Relaxed structures from a DFT study of the etch step *PtCl3 + *Cl → PtCl4(g) (the Pt is an adatom, and takes Cl from the terrace) on Pt(111) with 5.6 Cl per nm² on its terrace

They can include metastable forms and reference structures, such as a clean host or a free molecule. Learned potentials proposed many of the starting structures, and made any amorphous part.

A slab (9 Cl and 65 Pt atoms), relaxed in r2SCAN+rVV10 with the first 32 atoms held:
74
Lattice="11.1024 0 0 -5.5512 9.615 0 0 0 25" pbc="T T F"
Pt 0 1.603 6
Pt 2.776 1.603 6
Pt 5.551 1.603 6
Pt 8.327 1.603 6
Pt -1.388 4.006 6
Pt 1.388 4.006 6
Pt 4.163 4.006 6
Pt 6.939 4.006 6
Pt -2.776 6.41 6
Pt 0 6.41 6
Pt 2.776 6.41 6
Pt 5.551 6.41 6
Pt -4.163 8.814 6
Pt -1.388 8.814 6
Pt 1.388 8.814 6
Pt 4.163 8.814 6
Pt 1.388 0.801 8.266
Pt 4.163 0.801 8.266
Pt 6.939 0.801 8.266
Pt 9.715 0.801 8.266
Pt 0 3.205 8.266
Pt 2.776 3.205 8.266
Pt 5.551 3.205 8.266
Pt 8.327 3.205 8.266
Pt -1.388 5.609 8.266
Pt 1.388 5.609 8.266
Pt 4.163 5.609 8.266
Pt 6.939 5.609 8.266
Pt -2.776 8.012 8.266
Pt 0 8.012 8.266
Pt 2.776 8.012 8.266
Pt 5.551 8.012 8.266
Pt 2.786 0.02 10.489
Pt 8.341 0.003 10.503
Pt 11.082 0.023 10.505
Pt 6.945 2.411 10.468
Pt 1.384 2.455 10.499
Pt -2.746 4.819 10.498
Pt 2.782 4.829 10.51
Pt 5.532 4.814 10.493
Pt -4.158 7.22 10.47
Pt 1.394 7.235 10.534
Pt -0.016 9.612 10.507
Pt -1.375 2.408 10.592
Pt 4.156 2.399 10.592
Pt -0.011 4.831 10.571
Pt -1.394 7.211 10.604
Pt 4.182 7.211 10.583
Pt 6.964 4.044 12.678
Pt 1.401 8.814 12.739
Pt -4.173 8.874 12.678
Pt -0.008 1.735 12.813
Pt 2.774 1.722 12.808
Pt 5.509 1.696 12.771
Pt 8.392 1.696 12.77
Pt 1.427 4.133 12.834
Pt 4.224 4.1 12.834
Pt -2.744 6.517 12.809
Pt 5.527 6.526 12.796
Pt -1.404 8.923 12.85
Pt -1.375 4.111 12.9
Pt 2.799 6.446 12.861
Pt -0.006 6.495 12.884
Pt 4.155 8.881 12.858
Cl 6.924 1.027 14.594
Cl 1.348 1.45 14.736
Cl 6.928 6.228 14.717
Cl -1.657 3.782 15.137
Pt 2.197 5.246 15.146
Cl 4.154 8.775 15.135
Cl -1.59 9.029 15.124
Cl 4.141 4.01 15.17
Cl 0.344 6.549 15.193
Cl 2.2 5.209 17.405

A slab (9 Cl and 65 Pt atoms), relaxed in r2SCAN+rVV10 with the first 32 atoms held:
74
Lattice="11.1024 0 0 -5.5512 9.615 0 0 0 25" pbc="T T F"
Pt 0 1.603 6
Pt 2.776 1.603 6
Pt 5.551 1.603 6
Pt 8.327 1.603 6
Pt -1.388 4.006 6
Pt 1.388 4.006 6
Pt 4.163 4.006 6
Pt 6.939 4.006 6
Pt -2.776 6.41 6
Pt 0 6.41 6
Pt 2.776 6.41 6
Pt 5.551 6.41 6
Pt -4.163 8.814 6
Pt -1.388 8.814 6
Pt 1.388 8.814 6
Pt 4.163 8.814 6
Pt 1.388 0.801 8.266
Pt 4.163 0.801 8.266
Pt 6.939 0.801 8.266
Pt 9.715 0.801 8.266
Pt 0 3.205 8.266
Pt 2.776 3.205 8.266
Pt 5.551 3.205 8.266
Pt 8.327 3.205 8.266
Pt -1.388 5.609 8.266
Pt 1.388 5.609 8.266
Pt 4.163 5.609 8.266
Pt 6.939 5.609 8.266
Pt -2.776 8.012 8.266
Pt 0 8.012 8.266
Pt 2.776 8.012 8.266
Pt 5.551 8.012 8.266
Pt 2.784 0.027 10.49
Pt 5.532 0.002 10.508
Pt 8.342 0.01 10.503
Pt 11.079 0.03 10.507
Pt 6.943 2.416 10.469
Pt 1.382 2.458 10.5
Pt -2.745 4.826 10.498
Pt 2.784 4.832 10.51
Pt 5.532 4.821 10.493
Pt -4.158 7.228 10.472
Pt 1.393 7.23 10.517
Pt -1.38 2.413 10.6
Pt 4.156 2.403 10.597
Pt -0.013 4.834 10.568
Pt -1.395 7.218 10.604
Pt 4.183 7.22 10.582
Pt 6.963 4.068 12.674
Pt 1.399 8.846 12.723
Pt -4.176 8.894 12.678
Pt 2.775 1.74 12.809
Pt 5.516 1.714 12.784
Pt 8.378 1.715 12.787
Pt -0.017 1.755 12.817
Pt 4.221 4.12 12.833
Pt 1.423 4.153 12.83
Pt -2.744 6.539 12.81
Pt 5.522 6.547 12.8
Pt -1.375 4.135 12.901
Pt -0.004 6.528 12.877
Pt 2.792 6.473 12.856
Pt -1.401 8.948 12.855
Pt 4.147 8.905 12.863
Cl 6.918 1.191 14.647
Cl 1.344 1.462 14.732
Cl 6.929 6.255 14.718
Cl -1.625 3.833 15.144
Pt 2.195 5.271 15.141
Cl 4.141 8.801 15.138
Cl -1.597 9.054 15.128
Cl 4.132 4.024 15.168
Cl 0.356 6.594 15.187
Cl 2.191 5.22 17.4

A slab (9 Cl and 65 Pt atoms), relaxed in r2SCAN+rVV10 with the first 32 atoms held:
74
Lattice="11.1024 0 0 -5.5512 9.615 0 0 0 25" pbc="T T F"
Pt 0 1.603 6
Pt 2.776 1.603 6
Pt 5.551 1.603 6
Pt 8.327 1.603 6
Pt -1.388 4.006 6
Pt 1.388 4.006 6
Pt 4.163 4.006 6
Pt 6.939 4.006 6
Pt -2.776 6.41 6
Pt 0 6.41 6
Pt 2.776 6.41 6
Pt 5.551 6.41 6
Pt -4.163 8.814 6
Pt -1.388 8.814 6
Pt 1.388 8.814 6
Pt 4.163 8.814 6
Pt 1.388 0.801 8.266
Pt 4.163 0.801 8.266
Pt 6.939 0.801 8.266
Pt 9.715 0.801 8.266
Pt 0 3.205 8.266
Pt 2.776 3.205 8.266
Pt 5.551 3.205 8.266
Pt 8.327 3.205 8.266
Pt -1.388 5.609 8.266
Pt 1.388 5.609 8.266
Pt 4.163 5.609 8.266
Pt 6.939 5.609 8.266
Pt -2.776 8.012 8.266
Pt 0 8.012 8.266
Pt 2.776 8.012 8.266
Pt 5.551 8.012 8.266
Pt 2.784 0.023 10.489
Pt 8.341 0.005 10.503
Pt 11.081 0.025 10.505
Pt 6.943 2.412 10.467
Pt 1.384 2.457 10.499
Pt -2.746 4.821 10.498
Pt 2.782 4.831 10.51
Pt 5.532 4.816 10.494
Pt -4.159 7.222 10.47
Pt 1.392 7.237 10.536
Pt -0.018 9.614 10.508
Pt -1.376 2.411 10.591
Pt 4.155 2.401 10.593
Pt -0.012 4.832 10.57
Pt -1.394 7.213 10.604
Pt 4.181 7.214 10.584
Pt 6.963 4.048 12.677
Pt 1.398 8.819 12.74
Pt -4.174 8.879 12.678
Pt -0.01 1.741 12.812
Pt 2.773 1.727 12.808
Pt 5.506 1.701 12.772
Pt 8.39 1.701 12.768
Pt 1.425 4.139 12.833
Pt 4.223 4.105 12.833
Pt -2.747 6.52 12.809
Pt 5.525 6.531 12.798
Pt -1.407 8.926 12.85
Pt -1.377 4.116 12.899
Pt -0.008 6.501 12.884
Pt 2.798 6.451 12.862
Pt 4.154 8.886 12.859
Cl 6.921 1.02 14.591
Cl 1.347 1.459 14.734
Cl 6.927 6.237 14.72
Cl -1.662 3.786 15.136
Pt 2.195 5.25 15.146
Cl 4.171 8.786 15.136
Cl -1.608 9.025 15.123
Cl 4.139 4.013 15.169
Cl 0.34 6.551 15.194
Cl 2.208 5.219 17.405

A slab (5 Cl and 64 Pt atoms), relaxed in r2SCAN+rVV10 with the first 32 atoms held:
69
Lattice="11.1024 0 0 -5.5512 9.615 0 0 0 25" pbc="T T F"
Pt 0 1.603 6
Pt 2.776 1.603 6
Pt 5.551 1.603 6
Pt 8.327 1.603 6
Pt -1.388 4.006 6
Pt 1.388 4.006 6
Pt 4.163 4.006 6
Pt 6.939 4.006 6
Pt -2.776 6.41 6
Pt 0 6.41 6
Pt 2.776 6.41 6
Pt 5.551 6.41 6
Pt -4.163 8.814 6
Pt -1.388 8.814 6
Pt 1.388 8.814 6
Pt 4.163 8.814 6
Pt 1.388 0.801 8.266
Pt 4.163 0.801 8.266
Pt 6.939 0.801 8.266
Pt 9.715 0.801 8.266
Pt 0 3.205 8.266
Pt 2.776 3.205 8.266
Pt 5.551 3.205 8.266
Pt 8.327 3.205 8.266
Pt -1.388 5.609 8.266
Pt 1.388 5.609 8.266
Pt 4.163 5.609 8.266
Pt 6.939 5.609 8.266
Pt -2.776 8.012 8.266
Pt 0 8.012 8.266
Pt 2.776 8.012 8.266
Pt 5.551 8.012 8.266
Pt 2.786 0.025 10.477
Pt 11.083 0.015 10.472
Pt -1.378 2.417 10.488
Pt 4.172 2.409 10.546
Pt 6.928 2.413 10.458
Pt -2.765 4.815 10.505
Pt 2.759 4.817 10.496
Pt 5.555 4.801 10.55
Pt 6.926 7.195 10.477
Pt 0.001 9.607 10.504
Pt 2.77 9.6 10.485
Pt 1.396 2.4 10.607
Pt -0.016 4.797 10.558
Pt -1.397 7.22 10.58
Pt 1.387 7.229 10.554
Pt 4.172 7.207 10.601
Pt 8.355 1.6 12.622
Pt -4.181 8.833 12.635
Pt 5.489 1.666 12.745
Pt 0.046 1.647 12.823
Pt 4.103 4.048 12.822
Pt 6.87 4.041 12.754
Pt -1.304 4.081 12.82
Pt -2.76 6.456 12.805
Pt 1.373 8.705 12.809
Pt -1.411 8.786 12.806
Pt 4.154 8.761 12.815
Pt 2.728 1.651 12.878
Pt 1.416 4.058 12.866
Pt 0.035 6.393 12.851
Pt 2.75 6.365 12.862
Pt 5.492 6.435 12.875
Cl 6.699 0.61 14.64
Cl 8.39 3.602 14.681
Cl 3.299 0.372 14.811
Cl 10.353 0.442 14.762
Cl 6.868 6.616 14.812

A molecule (4 Cl and 1 Pt atoms), relaxed in r2SCAN+rVV10:
5
pbc="F F F"
Pt 0 0 0.001
Cl -1.562 0.867 -1.338
Cl 1.246 1.833 -0.268
Cl 1.563 -0.867 1.338
Cl -1.247 -1.833 0.267

A slab (9 Cl and 65 Pt atoms), relaxed in r2SCAN+rVV10 with the first 32 atoms held:
74
Lattice="11.1024 0 0 -5.5512 9.615 0 0 0 25" pbc="T T F"
Pt 0 1.603 6
Pt 2.776 1.603 6
Pt 5.551 1.603 6
Pt 8.327 1.603 6
Pt -1.388 4.006 6
Pt 1.388 4.006 6
Pt 4.163 4.006 6
Pt 6.939 4.006 6
Pt -2.776 6.41 6
Pt 0 6.41 6
Pt 2.776 6.41 6
Pt 5.551 6.41 6
Pt -4.163 8.814 6
Pt -1.388 8.814 6
Pt 1.388 8.814 6
Pt 4.163 8.814 6
Pt 1.388 0.801 8.266
Pt 4.163 0.801 8.266
Pt 6.939 0.801 8.266
Pt 9.715 0.801 8.266
Pt 0 3.205 8.266
Pt 2.776 3.205 8.266
Pt 5.551 3.205 8.266
Pt 8.327 3.205 8.266
Pt -1.388 5.609 8.266
Pt 1.388 5.609 8.266
Pt 4.163 5.609 8.266
Pt 6.939 5.609 8.266
Pt -2.776 8.012 8.266
Pt 0 8.012 8.266
Pt 2.776 8.012 8.266
Pt 5.551 8.012 8.266
Pt 5.532 0.003 10.504
Pt 8.35 0.04 10.519
Pt -1.357 2.42 10.505
Pt 4.157 2.395 10.5
Pt 6.934 2.406 10.484
Pt -2.75 4.833 10.504
Pt 2.768 4.81 10.458
Pt 5.593 4.815 10.518
Pt 1.381 7.212 10.459
Pt 4.183 7.226 10.485
Pt -2.799 9.606 10.471
Pt 1.382 2.42 10.552
Pt 0.004 4.815 10.642
Pt -1.38 7.206 10.56
Pt 6.923 7.213 10.609
Pt 5.541 9.605 10.611
Pt 8.338 1.547 12.734
Pt 4.168 4.027 12.702
Pt 6.885 4.063 12.735
Pt 2.798 6.437 12.669
Pt 1.395 8.83 12.705
Pt 2.804 1.644 12.766
Pt 5.569 1.629 12.81
Pt -1.286 4.079 12.81
Pt -4.152 8.847 12.84
Pt -1.353 8.853 12.776
Pt 0.019 1.651 12.869
Pt 1.466 4.048 12.903
Pt -2.74 6.427 12.867
Pt 5.56 6.441 12.896
Pt 0.055 6.489 12.906
Pt 4.178 8.824 12.897
Cl 8.341 3.224 14.514
Cl -2.795 9.588 14.705
Cl 5.569 1.634 15.105
Cl -0.012 1.66 15.16
Cl 5.055 5.918 15.236
Cl -2.744 6.373 15.158
Cl 3.472 8.649 15.237
Cl 2.134 4.22 15.261
Pt 2.802 6.436 15.3
Cl 0.546 6.956 15.264

A slab (9 Cl and 65 Pt atoms), relaxed in r2SCAN+rVV10 with the first 32 atoms held:
74
Lattice="11.1024 0 0 -5.5512 9.615 0 0 0 25" pbc="T T F"
Pt 0 1.603 6
Pt 2.776 1.603 6
Pt 5.551 1.603 6
Pt 8.327 1.603 6
Pt -1.388 4.006 6
Pt 1.388 4.006 6
Pt 4.163 4.006 6
Pt 6.939 4.006 6
Pt -2.776 6.41 6
Pt 0 6.41 6
Pt 2.776 6.41 6
Pt 5.551 6.41 6
Pt -4.163 8.814 6
Pt -1.388 8.814 6
Pt 1.388 8.814 6
Pt 4.163 8.814 6
Pt 1.388 0.801 8.266
Pt 4.163 0.801 8.266
Pt 6.939 0.801 8.266
Pt 9.715 0.801 8.266
Pt 0 3.205 8.266
Pt 2.776 3.205 8.266
Pt 5.551 3.205 8.266
Pt 8.327 3.205 8.266
Pt -1.388 5.609 8.266
Pt 1.388 5.609 8.266
Pt 4.163 5.609 8.266
Pt 6.939 5.609 8.266
Pt -2.776 8.012 8.266
Pt 0 8.012 8.266
Pt 2.776 8.012 8.266
Pt 5.551 8.012 8.266
Pt 2.8 0.03 10.494
Pt -1.371 2.382 10.51
Pt 1.396 2.42 10.462
Pt -0.04 4.825 10.507
Pt 5.531 4.809 10.482
Pt 8.323 4.81 10.47
Pt 2.782 4.857 10.461
Pt -4.14 7.236 10.462
Pt 1.365 7.275 10.485
Pt 4.18 7.252 10.504
Pt 5.544 0.03 10.64
Pt 4.15 2.422 10.598
Pt 6.924 2.415 10.557
Pt -1.368 7.231 10.57
Pt -5.547 9.608 10.564
Pt 8.323 0.044 10.654
Pt 6.909 3.991 12.697
Pt 1.416 4.118 12.676
Pt -2.688 6.445 12.705
Pt 2.741 6.542 12.696
Pt 5.514 6.509 12.687
Pt -4.143 8.88 12.75
Pt 0.037 1.676 12.769
Pt 2.811 1.785 12.813
Pt -1.327 4.049 12.773
Pt 8.374 1.623 12.886
Pt 4.127 4.177 12.864
Pt 0.022 6.47 12.866
Pt 1.37 8.925 12.949
Pt 4.191 8.869 12.941
Pt -1.348 8.952 12.853
Pt 5.535 1.711 12.954
Cl 6.948 5.624 14.541
Cl 1.336 1.919 14.784
Cl 8.982 2.895 14.813
Cl -2.655 8.641 14.791
Cl 5.434 1.94 15.214
Cl 0.493 5.769 15.228
Cl 3.705 4.791 15.317
Pt 2.551 6.815 15.337
Cl 4.45 8.154 15.288
Cl 1.388 8.789 15.328

A slab (9 Cl and 65 Pt atoms), relaxed in r2SCAN+rVV10 with the first 32 atoms held:
74
Lattice="11.1024 0 0 -5.5512 9.615 0 0 0 25" pbc="T T F"
Pt 0 1.603 6
Pt 2.776 1.603 6
Pt 5.551 1.603 6
Pt 8.327 1.603 6
Pt -1.388 4.006 6
Pt 1.388 4.006 6
Pt 4.163 4.006 6
Pt 6.939 4.006 6
Pt -2.776 6.41 6
Pt 0 6.41 6
Pt 2.776 6.41 6
Pt 5.551 6.41 6
Pt -4.163 8.814 6
Pt -1.388 8.814 6
Pt 1.388 8.814 6
Pt 4.163 8.814 6
Pt 1.388 0.801 8.266
Pt 4.163 0.801 8.266
Pt 6.939 0.801 8.266
Pt 9.715 0.801 8.266
Pt 0 3.205 8.266
Pt 2.776 3.205 8.266
Pt 5.551 3.205 8.266
Pt 8.327 3.205 8.266
Pt -1.388 5.609 8.266
Pt 1.388 5.609 8.266
Pt 4.163 5.609 8.266
Pt 6.939 5.609 8.266
Pt -2.776 8.012 8.266
Pt 0 8.012 8.266
Pt 2.776 8.012 8.266
Pt 5.551 8.012 8.266
Pt 8.328 0.007 10.509
Pt -1.368 2.416 10.507
Pt 4.151 2.37 10.51
Pt 6.93 2.399 10.463
Pt -2.761 4.822 10.522
Pt 2.742 4.798 10.455
Pt 5.569 4.787 10.52
Pt 1.358 7.23 10.519
Pt 4.163 7.204 10.492
Pt -2.824 9.594 10.475
Pt -0.04 9.597 10.474
Pt 1.387 2.399 10.586
Pt -1.394 7.204 10.596
Pt 6.912 7.174 10.554
Pt 5.509 9.61 10.558
Pt -0.009 4.805 10.656
Pt 8.341 1.545 12.676
Pt 5.438 1.621 12.72
Pt 4.092 3.974 12.706
Pt 6.828 4.014 12.745
Pt 2.727 6.359 12.694
Pt 1.299 8.768 12.726
Pt 2.653 1.565 12.812
Pt -1.346 4.047 12.82
Pt -1.517 8.746 12.783
Pt -4.277 8.753 12.759
Pt -0.045 1.572 12.882
Pt 1.393 3.991 12.932
Pt -2.838 6.385 12.887
Pt 5.474 6.368 12.873
Pt 4.089 8.74 12.881
Pt -0.015 6.417 12.966
Cl 8.281 3.305 14.566
Cl 6.417 0.578 14.659
Cl 3.177 0.336 14.777
Cl -0.069 1.522 15.166
Cl -2.857 6.549 15.167
Cl 2.059 4.101 15.285
Cl 5.018 5.73 15.252
Pt 2.785 6.297 15.323
Cl 0.516 6.807 15.316
Cl 3.585 8.471 15.282
